Relaxed point defects in Ni2TiIn (Fm-3m)

Each is one defect in a periodic cell, named by the atoms that it adds and removes. Nearby atoms may have rearranged, and its site needn't be the most stable one. Unless it was free, the lattice is the bulk crystal's, which may come from another functional.

One Ni vacancy (In16Ni31Ti16), relaxed in PBEsol:
63
Lattice="-6.0365 6.0365 -6.0365 6.0365 6.0365 -6.0365 6.0365 -6.0365 -6.0365" pbc="T T T"
Ni 4.546 4.546 -16.58
In 3.029 3.029 -15.092
Ti 6.034 3.025 -15.089
Ti 3.025 6.034 -15.089
Ni 7.525 4.546 -13.601
Ni 4.57 4.57 -13.624
Ni 4.546 7.525 -13.601
Ti 3.034 3.034 -12.089
In 6.038 3.029 -12.083
In 3.029 6.038 -12.083
Ti 6.034 6.034 -12.079
In 2.939 0.079 -11.994
In 0.079 2.939 -11.994
Ni 4.574 1.509 -10.564
Ni 7.546 1.509 -10.564
Ni 10.517 1.509 -10.564
Ni 1.509 4.574 -10.564
Ni 1.509 7.546 -10.564
Ni 1.509 10.517 -10.564
Ni 4.508 4.508 -10.544
In 0.079 0.079 -9.134
In 2.939 2.939 -9.134
Ti 6.03 3.02 -9.053
Ti 3.02 6.03 -9.053
In 6.026 6.026 -9.056
In 3.029 -3.019 -9.044
Ti 6.034 -3.016 -9.048
Ti 3.034 -0.016 -9.039
In 6.038 -0.01 -9.044
In -3.019 3.029 -9.044
Ti -0.016 3.034 -9.039
Ti -3.016 6.034 -9.048
In -0.01 6.038 -9.044
Ni 4.508 1.529 -7.565
Ni 1.529 4.508 -7.565
Ni 4.485 4.485 -7.588
Ni 4.546 -4.507 -7.527
Ni 4.57 -1.551 -7.503
Ni 7.525 -1.528 -7.527
Ni 1.509 1.509 -7.499
Ni 7.546 1.509 -7.546
Ni -4.507 4.546 -7.527
Ni -1.551 4.57 -7.503
Ni -1.528 7.525 -7.527
Ni 1.509 7.546 -7.546
Ti 6.021 6.021 -6.052
Ti 3.025 -3.016 -6.039
In 3.029 -0.01 -6.035
Ti 6.034 -0.006 -6.039
Ti -3.016 3.025 -6.039
In -0.01 3.029 -6.035
Ti 3.02 3.02 -6.043
In 6.026 3.017 -6.047
Ti -0.006 6.034 -6.039
In 3.017 6.026 -6.047
Ni 1.509 -1.509 -4.527
Ni 4.546 -1.528 -4.548
Ni -1.509 1.509 -4.527
Ni 1.509 1.509 -4.527
Ni 4.527 1.509 -4.527
Ni -1.528 4.546 -4.548
Ni 1.509 4.527 -4.527
Ni 1.509 1.509 -1.556

One Ti vacancy (In16Ni32Ti15), relaxed in PBEsol:
63
Lattice="-6.0365 6.0365 -6.0365 6.0365 6.0365 -6.0365 6.0365 -6.0365 -6.0365" pbc="T T T"
Ni 4.527 4.527 -16.51
In 3.045 3.045 -15.106
Ti 6.035 3.023 -15.089
Ti 3.023 6.035 -15.089
Ni 4.635 4.635 -13.672
Ni 7.469 4.603 -13.659
Ni 4.603 7.469 -13.659
In 6.048 3.029 -12.097
Ti 3.084 3.084 -12.132
In 3.029 6.048 -12.097
Ti 6.029 6.029 -12.062
In 2.756 0.13 -11.943
In 0.13 2.756 -11.943
Ni 4.565 1.463 -10.61
Ni 7.589 1.47 -10.603
Ni 1.463 4.566 -10.61
Ni 1.47 7.589 -10.603
Ni 10.435 1.574 -10.499
Ni 4.513 4.513 -10.511
Ni 7.502 4.561 -10.529
Ni 4.561 7.502 -10.529
Ni 1.574 10.436 -10.499
In 0.13 0.13 -9.316
In 2.864 2.864 -9.209
Ti 6.035 -3.017 -9.05
Ti 6.015 3 -9.073
Ti -3.017 6.035 -9.05
Ti 3 6.015 -9.073
In 3.045 -3.033 -9.028
Ti 3.084 -0.059 -8.989
In 6.048 -0.025 -9.044
In -3.033 3.045 -9.028
Ti -0.059 3.084 -8.989
In -0.025 6.048 -9.044
In 6.003 6.004 -8.926
Ni 4.36 4.36 -7.713
Ni 4.513 1.562 -7.56
Ni 1.562 4.513 -7.56
Ni 4.527 -4.437 -7.546
Ni 7.469 -1.586 -7.47
Ni 1.463 1.463 -7.507
Ni 7.502 1.544 -7.512
Ni -4.437 4.527 -7.546
Ni -1.586 7.469 -7.47
Ni 1.544 7.502 -7.512
Ni 4.635 -1.599 -7.438
Ni -1.599 4.635 -7.438
Ti 3 3 -6.058
In 6.003 3.147 -6.069
In 3.147 6.004 -6.069
Ni 5.974 5.974 -6.099
Ti 3.023 -3.017 -6.038
In 3.029 -0.025 -6.024
Ti 6.029 0.01 -6.044
Ti -3.017 3.023 -6.038
In -0.025 3.029 -6.024
Ti 0.01 6.029 -6.044
Ni 4.603 -1.586 -4.604
Ni 4.561 1.544 -4.57
Ni -1.586 4.603 -4.604
Ni 1.544 4.561 -4.57
Ni 1.47 1.47 -4.484
Ni 1.574 1.574 -1.637

One In vacancy (In15Ni32Ti16), relaxed in PBEsol:
63
Lattice="-6.0365 6.0365 -6.0365 6.0365 6.0365 -6.0365 6.0365 -6.0365 -6.0365" pbc="T T T"
Ni 4.597 4.597 -13.708
Ni 4.553 1.482 -13.55
Ni 7.474 1.635 -13.511
Ni 1.482 4.553 -13.55
Ni 1.635 7.474 -13.511
Ti 3.017 3.018 -12.113
Ti 9.054 3.018 -12.073
Ti 3.017 9.054 -12.073
Ti 5.987 0.048 -12.024
In 2.887 0.092 -11.98
In 0.092 2.887 -11.98
In 5.942 3.148 -11.98
In 3.148 5.943 -11.98
Ti 0.048 5.987 -12.024
Ni 4.553 -1.478 -10.59
Ni 10.436 1.438 -10.634
Ni 4.535 1.5 -10.572
Ni 7.513 1.482 -10.59
Ni 1.5 4.535 -10.572
Ni -1.478 4.553 -10.59
Ni 1.482 7.513 -10.59
Ni 1.438 10.437 -10.634
Ni 7.474 -1.439 -10.437
Ni -1.44 7.474 -10.437
Ni 2.114 2.114 -9.958
Ni 3.92 3.921 -9.958
In 0.092 0.092 -9.185
In 5.942 5.943 -9.185
Ti 3.017 -0.041 -9.054
Ti 9.054 -0.001 -9.054
Ti -0.042 3.018 -9.054
Ti 6.076 3.018 -9.054
In 9.054 3.018 -9.054
Ti 3.017 6.077 -9.054
Ti -0.001 9.054 -9.054
In 3.017 9.054 -9.054
In 5.942 0.092 -8.924
In 0.092 5.943 -8.924
Ni 3.92 2.114 -8.151
Ni 2.114 3.921 -8.151
Ni 4.597 -1.636 -7.475
Ni 1.482 -1.478 -7.519
Ni -1.478 1.482 -7.519
Ni 1.5 1.5 -7.537
Ni 4.535 4.535 -7.537
Ni -1.637 4.597 -7.475
Ni 7.513 4.553 -7.519
Ni 4.553 7.513 -7.519
Ti 0.048 0.048 -6.085
In 3.148 0.092 -6.129
In 5.942 2.887 -6.129
In 0.092 3.148 -6.129
In 2.887 5.943 -6.129
Ti 5.987 5.987 -6.085
Ti 3.017 3.018 -5.995
Ni 1.635 -1.439 -4.598
Ni 1.482 1.482 -4.559
Ni -1.44 1.635 -4.598
Ni 4.553 4.553 -4.559
Ti 3.017 -0.001 -3.018
Ti -0.001 3.018 -3.018
In 3.017 3.018 -3.018
Ni 1.438 1.438 -1.635
